Relaxed crystal structures

NaSbSe2 (P4122), relaxed in r2SCAN+rVV10:
{"group": "P4_122", "cell": {"a": 5.961, "c": 11.827}, "sites": [["Na", "4c", 0.7509, 0.7509, 0.375], ["Sb", "4c", 0.2783, 0.2783, 0.375], ["Se", "8d", 0.7147, 0.2502, 0.3798]]}

NaSbSe2 (C2/c), relaxed in r2SCAN+rVV10:
{"group": "C2/c", "cell": {"a": 13.094, "b": 5.946, "c": 12.004, "beta": 115.19}, "sites": [["Na", "8f", 0.626, -0.0042, 0.1838], ["Sb", "8f", 0.6266, 0.5236, 0.9514], ["Se", "8f", 0.6183, 0.4953, 0.1633], ["Se", "8f", 0.629, 0.9608, 0.9336]]}

NaSbSe2 (P2/c), relaxed in r2SCAN+rVV10:
{"group": "P2/n", "cell": {"a": 5.995, "b": 5.984, "c": 11.835, "beta": 92.19}, "sites": [["Na", "4g", 0.5093, 0.2467, 0.8765], ["Sb", "4g", 0.9743, 0.7736, 0.8772], ["Se", "4g", 0.5418, 0.7461, 0.868], ["Se", "4g", 0.0117, 0.2062, 0.8778]]}
